Relaxed surfaces of Pd7B4 (C2/c)

Miller indices refer to the conventional cell with roughly a = 22.3 Å, b = 5.4 Å, c = 5.5 Å, beta = 125.2°. A slab's termination, or an adsorbate's site, needn't be the most stable one. Unless it was free, the lattice is the bulk crystal's, which may come from another functional.

A (100) slab (8 B and 14 Pd atoms), relaxed in r2SCAN with the first 12 atoms held:
22
Lattice="5.4304 0 0 0 5.5054 0 0 0 22.1106" pbc="T T F"
Pd 0.436 1.173 6.045
Pd 4.995 3.926 6.045
B 4.055 2.07 6.412
B 1.375 4.823 6.412
Pd 3.12 0.303 7.049
Pd 2.311 3.056 7.049
B 1.387 1.285 7.895
B 4.043 4.038 7.895
Pd 4.998 2.199 8.536
Pd 0.432 4.952 8.536
Pd 2.215 1.263 9.808
Pd 3.215 4.016 9.808
B 4.066 2.24 10.497
B 1.365 4.993 10.497
Pd 4.899 0.414 11.084
Pd 0.532 3.166 11.084
Pd 3.142 2.187 12.435
Pd 2.288 4.94 12.435
B 4.107 0.459 13.065
B 1.323 3.211 13.065
Pd 0.543 1.347 13.445
Pd 4.887 4.1 13.445

A (100) slab (8 B and 14 Pd atoms), relaxed in r2SCAN with the first 12 atoms held:
22
Lattice="5.4304 0 0 0 5.5054 0 0 0 22.1106" pbc="T T F"
Pd 0.555 1.338 6.115
Pd 4.876 4.09 6.115
B 4.118 0.448 6.53
B 1.313 3.201 6.53
Pd 3.14 2.165 7.175
Pd 2.29 4.918 7.175
Pd 4.96 0.413 8.486
Pd 0.47 3.166 8.486
B 4.064 2.214 9.115
B 1.366 4.967 9.115
Pd 2.215 1.263 9.802
Pd 3.215 4.016 9.802
Pd 4.944 2.175 11.061
Pd 0.486 4.927 11.061
B 1.373 1.293 11.701
B 4.057 4.045 11.701
Pd 3.109 0.286 12.558
Pd 2.321 3.039 12.558
B 4.047 2.042 13.213
B 1.384 4.795 13.213
Pd 0.435 1.151 13.547
Pd 4.995 3.904 13.547

A (100) slab with CO added as an adsorbate (16 B, 1 C, 1 O and 28 Pd atoms), relaxed in r2SCAN with the first 24 atoms held:
46
Lattice="5.4304 5.5054 0 -5.4304 5.5054 0 0 0 22.1106" pbc="T T F"
Pd 0.555 1.338 6.115
Pd -0.555 4.09 6.115
Pd 0.555 6.843 6.115
Pd -0.555 9.596 6.115
B 1.313 3.201 6.53
B -1.313 5.954 6.53
B 4.118 5.954 6.53
B 1.313 8.706 6.53
Pd -3.14 4.918 7.175
Pd 2.29 4.918 7.175
Pd -2.29 7.671 7.175
Pd 3.14 7.671 7.175
Pd 0.47 3.166 8.486
Pd -0.47 5.919 8.486
Pd 4.96 5.919 8.486
Pd 0.47 8.671 8.486
B -1.366 2.214 9.115
B -4.064 4.967 9.115
B 1.366 4.967 9.115
B -1.366 7.72 9.115
Pd -2.215 4.016 9.802
Pd 3.215 4.016 9.802
Pd -3.215 6.769 9.802
Pd 2.215 6.769 9.802
Pd -0.529 7.639 11.049
Pd -0.474 2.164 11.061
Pd 0.514 4.882 11.062
Pd 0.502 10.431 11.075
B -1.371 4.04 11.7
B -4 6.819 11.698
B 1.323 6.798 11.682
B -1.36 9.516 11.685
Pd 3.092 5.752 12.513
Pd 2.391 2.984 12.645
Pd -2.347 5.733 12.646
Pd 2.342 8.482 12.556
B -1.37 1.961 13.201
B -4.053 4.696 13.214
B 1.406 4.716 13.229
Pd 0.461 1.076 13.521
Pd -0.425 3.826 13.54
Pd 0.441 6.545 13.543
Pd -0.428 9.268 13.49
B -1.542 7.356 13.863
C -1.715 7.326 15.328
O -1.821 7.339 16.476

A (100) slab with CO added as an adsorbate (16 B, 1 C, 1 O and 28 Pd atoms), relaxed in r2SCAN with the first 24 atoms held:
46
Lattice="5.4304 5.5054 0 -5.4304 5.5054 0 0 0 22.1106" pbc="T T F"
Pd 0.555 1.338 6.115
Pd -0.555 4.09 6.115
Pd 0.555 6.843 6.115
Pd -0.555 9.596 6.115
B 1.313 3.201 6.53
B -1.313 5.954 6.53
B 4.118 5.954 6.53
B 1.313 8.706 6.53
Pd -3.14 4.918 7.175
Pd 2.29 4.918 7.175
Pd -2.29 7.671 7.175
Pd 3.14 7.671 7.175
Pd 0.47 3.166 8.486
Pd -0.47 5.919 8.486
Pd 4.96 5.919 8.486
Pd 0.47 8.671 8.486
B -1.366 2.214 9.115
B -4.064 4.967 9.115
B 1.366 4.967 9.115
B -1.366 7.72 9.115
Pd -2.215 4.016 9.802
Pd 3.215 4.016 9.802
Pd -3.215 6.769 9.802
Pd 2.215 6.769 9.802
Pd -0.476 7.701 11.048
Pd 0.439 10.457 11.042
Pd -0.462 2.167 11.102
Pd 0.48 4.945 11.06
B -1.367 4.066 11.706
B -4.058 6.776 11.734
B 1.368 6.829 11.691
B -1.398 9.557 11.711
Pd 3.093 5.838 12.528
Pd -2.274 5.853 12.535
Pd 2.279 8.619 12.527
Pd 2.303 3.071 12.552
B -1.403 2.157 13.103
B -4.063 4.936 13.056
B 1.378 4.847 13.207
B -1.354 7.645 13.163
Pd 0.445 6.724 13.545
Pd -0.415 9.496 13.544
Pd -0.45 3.994 13.575
Pd 0.384 1.24 13.689
C 0.113 1.223 15.625
O -0.02 1.192 16.754

A (100) slab (16 B and 28 Pd atoms), relaxed in r2SCAN with the first 24 atoms held:
44
Lattice="5.4304 5.5054 0 -5.4304 5.5054 0 0 0 22.1106" pbc="T T F"
Pd 0.555 1.338 6.115
Pd -0.555 4.09 6.115
Pd 0.555 6.843 6.115
Pd -0.555 9.596 6.115
B 1.313 3.201 6.53
B -1.313 5.954 6.53
B 4.118 5.954 6.53
B 1.313 8.706 6.53
Pd -3.14 4.918 7.175
Pd 2.29 4.918 7.175
Pd -2.29 7.671 7.175
Pd 3.14 7.671 7.175
Pd 0.47 3.166 8.486
Pd -0.47 5.919 8.486
Pd 4.96 5.919 8.486
Pd 0.47 8.671 8.486
B -1.366 2.214 9.115
B -4.064 4.967 9.115
B 1.366 4.967 9.115
B -1.366 7.72 9.115
Pd -2.215 4.016 9.802
Pd 3.215 4.016 9.802
Pd -3.215 6.769 9.802
Pd 2.215 6.769 9.802
Pd -0.485 2.18 11.061
Pd 0.487 4.931 11.062
Pd -0.491 7.682 11.065
Pd 0.486 10.439 11.063
B -1.373 4.051 11.701
B -4.054 6.811 11.696
B 1.366 6.809 11.695
B -1.371 9.563 11.693
Pd 2.329 3.038 12.565
Pd -2.329 5.787 12.568
Pd 3.107 5.795 12.552
Pd 2.322 8.544 12.565
B -1.383 2.042 13.213
B -4.054 4.784 13.224
B 1.39 4.792 13.222
B -1.384 7.532 13.231
Pd 0.436 1.148 13.539
Pd -0.431 3.904 13.544
Pd 0.441 6.653 13.548
Pd -0.444 9.404 13.544
